Relaxed structures: P63/mmc Ho(10-11) on Fd-3m MgCu2(110)

6 cells of Ho(10-11) on 4 of MgCu2(110), with [1-10-1] along [1-1-2]; the film is strained by +2.0% and −2.6% in the plane and +0.2% along its normal. The learned potential PET-MAD placed the film on the substrate, for up to three pairs of terminations. DFT then relaxed up to 6 Å on each side of the interface, with the rest of the substrate held and the rest of the film rigid, and the same atoms of each slab alone.

The interface (Cu80Ho60Mg40), relaxed in r2SCAN+rVV10:
180
Lattice="4.9071 6.9397 0 -14.7214 6.9397 0 0 0 38.4" pbc="T T F"
Mg -2.456 3.375 7.247
Mg -9.818 5.298 7.245
Mg -4.91 5.298 7.245
Mg -0.003 5.298 7.245
Mg -12.27 10.315 7.247
Mg -7.363 10.315 7.247
Mg -2.456 10.315 7.247
Mg -9.818 12.238 7.245
Cu -1.226 0.869 7.326
Cu -13.494 7.808 7.325
Cu -11.04 7.809 7.326
Cu -8.587 7.808 7.325
Cu -6.133 7.809 7.326
Cu -3.68 7.808 7.325
Cu -1.226 7.809 7.326
Cu 1.228 7.808 7.325
Cu -4.908 2.699 8.253
Cu -0.001 2.699 8.253
Cu -12.269 5.976 8.251
Cu -7.362 5.976 8.251
Cu -2.455 5.976 8.251
Cu 2.452 5.976 8.251
Cu -9.815 9.639 8.253
Cu -4.908 9.639 8.253
Mg 0 0.021 9.639
Mg -2.453 1.711 9.642
Cu -8.589 4.339 9.586
Cu -6.136 4.338 9.584
Cu -3.682 4.339 9.586
Cu -1.228 4.338 9.584
Cu 1.225 4.339 9.586
Mg -9.814 6.961 9.639
Mg -4.907 6.961 9.639
Mg 0 6.961 9.639
Mg -12.267 8.651 9.642
Mg -7.36 8.651 9.642
Mg -2.453 8.651 9.642
Cu -11.043 11.277 9.584
Cu -8.589 11.278 9.586
Cu -6.136 11.277 9.584
Cu -4.908 2.602 10.772
Cu -0.001 2.602 10.772
Cu -12.268 6.073 10.772
Cu -7.361 6.073 10.772
Cu -2.454 6.073 10.772
Cu 2.453 6.073 10.772
Cu -9.815 9.542 10.772
Cu -4.908 9.542 10.772
Cu -1.227 0.868 12.002
Mg -7.361 3.47 12.002
Mg -2.454 3.47 12.002
Mg 2.454 3.47 12.002
Mg -9.814 5.205 12.002
Mg -4.907 5.205 12.002
Mg 0 5.205 12.002
Cu -13.495 7.807 12.002
Cu -11.041 7.807 12.002
Cu -8.588 7.807 12.002
Cu -6.134 7.807 12.002
Cu -3.68 7.807 12.002
Cu -1.227 7.807 12.002
Cu 1.227 7.807 12.002
Mg -7.361 10.41 12.002
Mg -9.814 12.145 12.002
Cu -0.003 2.603 13.211
Cu -12.268 6.084 13.242
Cu -7.358 6.064 13.209
Cu -2.447 6.065 13.191
Cu -9.812 9.562 13.193
Cu -4.892 2.595 13.281
Cu 2.437 6.068 13.279
Cu -4.905 9.533 13.251
Cu -8.579 4.331 14.441
Cu -1.223 4.334 14.437
Cu -3.677 4.37 14.449
Mg -9.813 6.976 14.4
Mg -7.351 8.653 14.427
Mg -2.456 8.699 14.448
Cu -8.592 11.295 14.443
Cu -6.136 11.286 14.41
Mg -9.799 13.862 14.428
Mg -2.446 1.695 14.455
Cu -6.135 4.338 14.482
Cu 1.224 4.293 14.469
Mg -4.909 6.918 14.462
Mg -0.004 6.942 14.473
Mg -12.271 8.702 14.46
Cu -11.031 11.272 14.476
Cu -0.008 2.513 15.636
Cu -7.384 6.105 15.627
Cu -2.427 6.156 15.592
Cu -9.764 9.495 15.595
Cu -12.26 6.09 15.704
Cu -4.942 9.554 15.711
Cu -4.874 2.678 15.755
Cu 2.421 5.972 15.758
Mg -9.821 5.261 16.711
Mg -7.346 10.394 16.75
Mg -2.434 3.464 16.796
Cu -3.72 7.832 16.826
Cu -11.016 7.852 16.827
Cu -1.211 0.709 16.893
Mg -0.039 5.176 16.882
Cu -6.157 7.745 16.915
Cu 1.222 7.778 16.907
Mg -9.734 12.29 16.933
Cu -13.447 7.796 16.972
Cu -1.218 7.986 16.984
Mg -2.515 10.307 16.981
Mg -4.905 5.309 17.114
Cu -8.579 7.806 17.062
Mg -12.252 10.293 17.084
Cu -2.324 6.121 17.926
Cu -9.637 9.919 17.916
Cu -0.145 2.584 18.008
Cu -7.485 5.758 17.987
Cu -4.566 2.702 18.247
Cu -11.942 5.943 18.193
Cu 2.098 5.885 18.225
Cu -5.277 9.651 18.182
Ho -2.152 1.327 19.457
Ho -10.304 8.031 19.535
Ho -3.502 8.148 19.596
Ho -0.334 7.237 19.739
Ho -9.407 4.8 19.771
Ho -6.803 7.505 19.838
Ho -2.848 4.56 19.89
Ho -13.602 7.447 19.852
Ho -7.718 10.767 19.948
Ho -10.856 11.631 19.876
Ho -6.183 3.979 20.049
Ho 0.599 3.983 20.114
Ho -11.356 6.143 22.31
Ho 1.874 6.173 22.341
Ho -5.466 9.616 22.333
Ho -3.965 2.656 22.37
Ho -4.699 6.17 22.395
Ho -12.038 9.598 22.422
Ho -0.666 1.782 22.678
Ho -8.787 8.677 22.676
Ho -2.267 8.695 22.738
Ho -7.998 5.286 22.796
Ho -1.393 5.277 22.794
Ho -9.611 12.19 22.832
Ho -5.765 4.03 25.038
Ho 0.778 4.03 25.038
Ho -13.125 7.5 25.038
Ho -6.583 7.5 25.038
Ho -0.04 7.5 25.038
Ho -7.4 10.97 25.038
Ho -2.52 3.071 25.48
Ho -9.881 6.541 25.48
Ho -3.338 6.541 25.48
Ho 3.204 6.541 25.48
Ho -10.699 10.011 25.48
Ho -4.156 10.011 25.48
Ho -0.284 1.887 27.854
Ho -7.645 5.357 27.854
Ho -1.102 5.357 27.854
Ho -8.463 8.826 27.854
Ho -1.92 8.826 27.854
Ho -9.281 12.296 27.854
Ho -4.385 4.395 28.319
Ho 2.158 4.395 28.319
Ho -11.745 7.865 28.319
Ho -5.202 7.865 28.319
Ho 1.34 7.865 28.319
Ho -6.02 11.335 28.319
Ho -2.127 3.244 30.526
Ho -9.488 6.714 30.526
Ho -2.945 6.714 30.526
Ho 3.598 6.714 30.526
Ho -10.306 10.184 30.526
Ho -3.763 10.184 30.526
Ho 1.147 2.228 30.959
Ho -6.214 5.698 30.959
Ho 0.329 5.698 30.959
Ho -7.032 9.168 30.959
Ho -0.489 9.168 30.959
Ho -7.85 12.638 30.959

The strained slab of P63/mmc Ho(10-11) alone (Ho60), relaxed in r2SCAN+rVV10:
60
Lattice="4.9071 6.9397 0 -14.7214 6.9397 0 0 0 25.6" pbc="T T F"
Ho -1.97 1.469 7.296
Ho -9.331 4.939 7.297
Ho -2.787 4.939 7.297
Ho -10.149 8.409 7.296
Ho -3.606 8.409 7.296
Ho -10.966 11.879 7.296
Ho -6.125 3.901 7.682
Ho 0.419 3.901 7.682
Ho -13.485 7.37 7.683
Ho -6.943 7.371 7.683
Ho -0.4 7.371 7.683
Ho -7.76 10.84 7.683
Ho -3.869 2.745 9.848
Ho -11.229 6.215 9.849
Ho -4.687 6.215 9.848
Ho 1.856 6.215 9.848
Ho -12.047 9.685 9.848
Ho -5.505 9.685 9.849
Ho -0.595 1.801 10.307
Ho -7.955 5.27 10.308
Ho -1.413 5.27 10.308
Ho -8.774 8.74 10.308
Ho -2.231 8.74 10.307
Ho -9.591 12.21 10.308
Ho -5.709 4.057 12.581
Ho 0.833 4.057 12.581
Ho -13.07 7.527 12.581
Ho -6.527 7.527 12.581
Ho 0.016 7.527 12.581
Ho -7.345 10.997 12.581
Ho -2.465 3.098 13.022
Ho -9.826 6.568 13.022
Ho -3.283 6.568 13.022
Ho 3.26 6.568 13.022
Ho -10.644 10.038 13.022
Ho -4.101 10.038 13.022
Ho -0.229 1.913 15.397
Ho -7.59 5.383 15.397
Ho -1.047 5.383 15.397
Ho -8.407 8.853 15.397
Ho -1.865 8.853 15.397
Ho -9.225 12.323 15.397
Ho -4.329 4.422 15.861
Ho 2.213 4.422 15.861
Ho -11.69 7.892 15.861
Ho -5.147 7.892 15.861
Ho 1.396 7.892 15.861
Ho -5.965 11.362 15.861
Ho -2.072 3.271 18.069
Ho -9.433 6.74 18.069
Ho -2.89 6.74 18.069
Ho 3.653 6.74 18.069
Ho -10.25 10.21 18.069
Ho -3.708 10.21 18.069
Ho 1.202 2.255 18.502
Ho -6.159 5.725 18.502
Ho 0.384 5.725 18.502
Ho -6.977 9.195 18.502
Ho -0.434 9.195 18.502
Ho -7.794 12.665 18.502

The interface (Cu80Ho60Mg40), relaxed in r2SCAN+rVV10:
180
Lattice="4.9071 6.9397 0 -14.7214 6.9397 0 0 0 38.4" pbc="T T F"
Cu -12.27 6.178 6.777
Cu -7.363 6.178 6.777
Cu -2.456 6.178 6.777
Cu 2.452 6.178 6.777
Mg -2.455 1.793 7.839
Mg -9.816 6.864 7.829
Mg -4.909 6.864 7.829
Mg -0.002 6.864 7.829
Mg -12.27 8.732 7.839
Mg -7.362 8.732 7.839
Mg -2.455 8.732 7.839
Mg -9.816 13.804 7.829
Cu -8.585 4.333 7.912
Cu -6.133 4.334 7.912
Cu -3.678 4.333 7.912
Cu -1.226 4.334 7.912
Cu 1.229 4.333 7.912
Cu -11.04 11.274 7.912
Cu -8.585 11.273 7.912
Cu -6.133 11.274 7.912
Cu -4.908 2.546 8.946
Cu -0.001 2.546 8.946
Cu -9.815 9.486 8.946
Cu -4.908 9.486 8.946
Cu -12.268 6.081 9.091
Cu -7.361 6.081 9.091
Cu -2.454 6.081 9.091
Cu 2.453 6.081 9.091
Cu -1.223 0.88 10.268
Mg -2.453 3.46 10.283
Mg -9.814 5.184 10.303
Mg -4.907 5.184 10.303
Mg 0 5.184 10.303
Cu -13.501 7.818 10.266
Cu -11.037 7.82 10.268
Cu -8.594 7.818 10.266
Cu -6.13 7.82 10.268
Cu -3.687 7.818 10.266
Cu -1.223 7.82 10.268
Cu 1.22 7.818 10.266
Mg -12.267 10.4 10.283
Mg -7.36 10.4 10.283
Mg -2.453 10.4 10.283
Mg -9.814 12.124 10.303
Cu -4.907 2.612 11.457
Cu 0 2.612 11.457
Cu -12.269 6.087 11.495
Cu -7.362 6.087 11.495
Cu -2.455 6.087 11.495
Cu 2.452 6.087 11.495
Cu -9.815 9.551 11.457
Cu -4.907 9.551 11.457
Mg 0 0 12.692
Mg -2.454 1.735 12.692
Cu -8.588 4.337 12.692
Cu -6.134 4.337 12.692
Cu -3.68 4.337 12.692
Cu -1.227 4.337 12.692
Cu 1.227 4.337 12.692
Mg -9.814 6.94 12.692
Mg -4.907 6.94 12.692
Mg 0 6.94 12.692
Mg -12.268 8.675 12.692
Mg -7.361 8.675 12.692
Mg -2.454 8.675 12.692
Cu -11.041 11.277 12.692
Cu -8.588 11.277 12.692
Cu -6.134 11.277 12.692
Cu 0.01 2.595 13.901
Cu -2.461 6.113 13.886
Cu 2.449 6.078 13.903
Cu -9.807 9.528 13.942
Cu -4.919 2.603 13.964
Cu -12.251 6.055 13.957
Cu -7.351 6.065 13.98
Cu -4.913 9.572 13.966
Mg -2.451 3.5 15.034
Cu -1.22 0.864 15.099
Mg 2.461 3.495 15.077
Mg -4.93 5.13 15.103
Mg 0.012 5.208 15.106
Cu -13.493 7.801 15.086
Cu -11.033 7.826 15.14
Cu -3.669 7.861 15.142
Mg -7.338 10.409 15.117
Mg -9.805 12.079 15.051
Mg -9.803 5.218 15.189
Cu -8.594 7.806 15.2
Cu -6.14 7.831 15.176
Cu -1.224 7.817 15.183
Cu 1.234 7.8 15.165
Mg -2.471 10.403 15.199
Cu -2.482 6.016 16.244
Cu 0.021 2.647 16.348
Cu 2.475 5.963 16.29
Cu -12.211 6.107 16.417
Cu -4.885 2.532 16.513
Cu -7.379 6.024 16.457
Cu -9.88 9.562 16.473
Cu -4.88 9.561 16.534
Mg -4.852 6.883 17.337
Mg -9.819 13.746 17.333
Mg -2.276 1.931 17.385
Mg -12.393 8.763 17.358
Cu -1.2 4.378 17.471
Cu -8.599 11.305 17.461
Mg 0.016 6.796 17.641
Mg -9.854 6.946 17.647
Mg -7.442 8.787 17.571
Cu -3.611 4.223 17.661
Cu -6.084 4.272 17.742
Cu 1.222 4.321 17.66
Mg -2.425 8.793 17.696
Cu -6.195 11.243 17.661
Cu -11.061 11.247 17.849
Cu -8.635 4.392 17.88
Cu 2.585 6.675 18.53
Cu -2.516 6.268 18.591
Cu -6.981 6.349 18.839
Cu -12.6 6.459 18.825
Ho -5.188 8.723 19.883
Ho 1.053 8.731 20.025
Ho -4.539 5.223 20.106
Ho -10.697 5.162 20.231
Ho -9.181 11.25 20.156
Ho -1.21 4.264 20.275
Ho 2.09 4.963 20.312
Ho -11.624 8.655 20.276
Ho -0.336 0.8 20.354
Ho -7.546 4.112 20.511
Ho -8.396 7.728 20.683
Ho -1.999 7.651 20.836
Ho -12.785 6.516 22.727
Ho -6.232 6.505 22.848
Ho -7.107 10.031 22.825
Ho -5.429 3.033 22.923
Ho 1.018 3.005 22.872
Ho 0.315 6.468 22.897
Ho -2.226 2.07 23.127
Ho -2.994 5.498 23.249
Ho 3.626 5.559 23.219
Ho -10.369 9.093 23.244
Ho -3.924 9.052 23.177
Ho -9.5 5.585 23.287
Ho 0.038 0.886 25.513
Ho -7.323 4.356 25.513
Ho -0.78 4.356 25.513
Ho -8.141 7.825 25.513
Ho -1.598 7.825 25.513
Ho -8.959 11.295 25.513
Ho -4.079 3.397 25.955
Ho -11.439 6.867 25.955
Ho -4.897 6.867 25.955
Ho 1.646 6.867 25.955
Ho -12.257 10.336 25.955
Ho -5.714 10.336 25.955
Ho -1.842 2.212 28.33
Ho -9.203 5.682 28.33
Ho -2.66 5.682 28.33
Ho 3.883 5.682 28.33
Ho -10.021 9.152 28.33
Ho -3.478 9.152 28.33
Ho -5.943 4.721 28.794
Ho 0.6 4.721 28.794
Ho -13.303 8.191 28.794
Ho -6.761 8.191 28.794
Ho -0.218 8.191 28.794
Ho -7.579 11.661 28.794
Ho -3.686 3.569 31.002
Ho -11.046 7.039 31.002
Ho -4.503 7.039 31.002
Ho 2.039 7.039 31.002
Ho -11.864 10.509 31.002
Ho -5.321 10.509 31.002
Ho -0.412 2.554 31.435
Ho -7.772 6.024 31.435
Ho -1.229 6.024 31.435
Ho -8.59 9.494 31.435
Ho -2.047 9.494 31.435
Ho -9.408 12.963 31.435

The interface (Cu80Ho60Mg40), relaxed in r2SCAN+rVV10:
180
Lattice="4.9071 6.9397 0 -14.7214 6.9397 0 0 0 38.4" pbc="T T F"
Cu -4.906 2.476 6.95
Cu 0.002 2.476 6.95
Cu -12.274 6.202 6.952
Cu -7.367 6.202 6.952
Cu -2.459 6.202 6.952
Cu 2.448 6.202 6.952
Cu -9.813 9.416 6.95
Cu -4.905 9.416 6.95
Mg -2.455 1.786 8.009
Mg -9.816 6.888 8.006
Mg -4.909 6.888 8.006
Mg -0.002 6.888 8.006
Mg -12.269 8.726 8.009
Mg -7.362 8.726 8.009
Mg -2.455 8.726 8.009
Mg -9.817 13.828 8.006
Cu -8.588 4.339 8.053
Cu -6.136 4.337 8.05
Cu -3.681 4.339 8.053
Cu -1.229 4.337 8.05
Cu 1.226 4.339 8.053
Cu -11.043 11.277 8.05
Cu -8.588 11.279 8.053
Cu -6.136 11.277 8.05
Cu -4.908 2.605 9.277
Cu -0.001 2.605 9.277
Cu -12.267 6.072 9.278
Cu -7.36 6.072 9.278
Cu -2.453 6.072 9.278
Cu 2.454 6.072 9.278
Cu -9.815 9.545 9.277
Cu -4.908 9.545 9.277
Cu -1.227 0.869 10.49
Mg -7.362 3.47 10.498
Mg -2.455 3.47 10.498
Mg 2.453 3.47 10.498
Mg -9.815 5.202 10.498
Mg -4.908 5.202 10.498
Mg -0.001 5.202 10.498
Cu -13.496 7.807 10.488
Cu -11.041 7.809 10.49
Cu -8.588 7.807 10.488
Cu -6.134 7.809 10.49
Cu -3.681 7.807 10.488
Cu -1.227 7.809 10.49
Cu 1.226 7.807 10.488
Mg -7.362 10.41 10.498
Mg -9.815 12.142 10.498
Cu -4.908 2.599 11.703
Cu 0 2.599 11.703
Cu -12.27 6.076 11.703
Cu -7.362 6.076 11.703
Cu -2.455 6.076 11.703
Cu 2.452 6.076 11.703
Cu -9.815 9.539 11.703
Cu -4.908 9.539 11.703
Mg 0 0 12.914
Mg -2.454 1.735 12.914
Cu -8.588 4.337 12.914
Cu -6.134 4.337 12.914
Cu -3.68 4.337 12.914
Cu -1.227 4.337 12.914
Cu 1.227 4.337 12.914
Mg -9.814 6.94 12.914
Mg -4.907 6.94 12.914
Mg 0 6.94 12.914
Mg -12.268 8.675 12.914
Mg -7.361 8.675 12.914
Mg -2.454 8.675 12.914
Cu -11.041 11.277 12.914
Cu -8.588 11.277 12.914
Cu -6.134 11.277 12.914
Cu -7.36 6.058 14.143
Cu -4.895 9.569 14.146
Cu -4.907 2.613 14.18
Cu -0.004 2.651 14.217
Cu 2.451 6.021 14.19
Cu -12.276 6.063 14.163
Cu -2.435 6.055 14.193
Cu -9.834 9.554 14.169
Cu -1.219 0.848 15.323
Mg -7.354 3.513 15.31
Mg -2.447 3.529 15.325
Mg -9.831 5.177 15.326
Mg -4.904 5.177 15.301
Cu -13.5 7.819 15.345
Cu -11.033 7.78 15.342
Cu -8.567 7.819 15.288
Cu -6.135 7.836 15.266
Cu -3.682 7.817 15.319
Cu 1.224 7.775 15.332
Mg -7.374 10.449 15.294
Mg -9.802 12.102 15.298
Mg 2.449 3.468 15.427
Mg -0.007 5.203 15.445
Cu -1.224 7.806 15.37
Cu -12.269 6.021 16.642
Cu -7.302 6.064 16.599
Cu -4.935 9.607 16.62
Cu -4.863 2.573 16.661
Cu -2.435 6.118 16.739
Cu 2.358 6.071 16.708
Cu -9.846 9.518 16.677
Cu 0.048 2.625 16.764
Mg -2.38 1.756 17.52
Mg -9.621 6.99 17.534
Mg -5.032 6.97 17.529
Mg -7.298 8.744 17.55
Mg -2.557 8.735 17.576
Mg -9.81 13.803 17.594
Mg -12.266 8.454 17.678
Cu -6.145 4.238 17.827
Cu -8.589 4.433 17.835
Cu -3.763 4.433 17.768
Mg -0.034 7.054 17.806
Cu -10.953 11.399 17.754
Cu -8.54 11.168 17.873
Cu -1.294 4.298 18.033
Cu -6.148 11.342 17.951
Cu 1.28 4.285 18.206
Ho 2.628 6.409 19.827
Ho -4.783 9.726 19.779
Ho -7.061 5.704 19.994
Ho -3.419 6.462 19.988
Ho -11.196 10.035 20.044
Ho 0.137 2.141 20.067
Ho -3.125 3.142 20.111
Ho -10.491 6.297 20.226
Ho -8.781 12.456 20.337
Ho -1.338 9.127 20.382
Ho -0.424 5.402 20.499
Ho -8.072 9.039 20.507
Ho 1.672 4.314 22.736
Ho -4.92 4.4 22.72
Ho -12.298 7.807 22.654
Ho -5.697 7.799 22.651
Ho 0.798 7.84 22.678
Ho -6.596 11.28 22.761
Ho 4.035 6.883 22.985
Ho -3.325 10.398 22.95
Ho -1.623 3.398 23.088
Ho -8.954 6.875 23.107
Ho -2.427 6.914 23.111
Ho -9.84 10.363 23.114
Ho 0.566 2.215 25.363
Ho -6.795 5.685 25.363
Ho -0.252 5.685 25.363
Ho -7.613 9.155 25.363
Ho -1.07 9.155 25.363
Ho -8.431 12.624 25.363
Ho -3.551 4.726 25.804
Ho 2.992 4.726 25.804
Ho -10.911 8.196 25.804
Ho -4.369 8.196 25.804
Ho 2.174 8.196 25.804
Ho -5.187 11.666 25.804
Ho -1.315 3.541 28.179
Ho -8.675 7.011 28.179
Ho -2.132 7.011 28.179
Ho 4.41 7.011 28.179
Ho -9.493 10.481 28.179
Ho -2.95 10.481 28.179
Ho -4.597 2.58 28.643
Ho -11.958 6.05 28.643
Ho -5.415 6.05 28.643
Ho 1.128 6.05 28.643
Ho -12.776 9.52 28.643
Ho -6.233 9.52 28.643
Ho -2.34 1.429 30.851
Ho -9.7 4.898 30.851
Ho -3.158 4.898 30.851
Ho 3.385 4.898 30.851
Ho -10.518 8.368 30.851
Ho -3.975 8.368 30.851
Ho -6.427 3.883 31.284
Ho 0.116 3.883 31.284
Ho -13.787 7.353 31.284
Ho -7.244 7.353 31.284
Ho -0.702 7.353 31.284
Ho -8.062 10.823 31.284
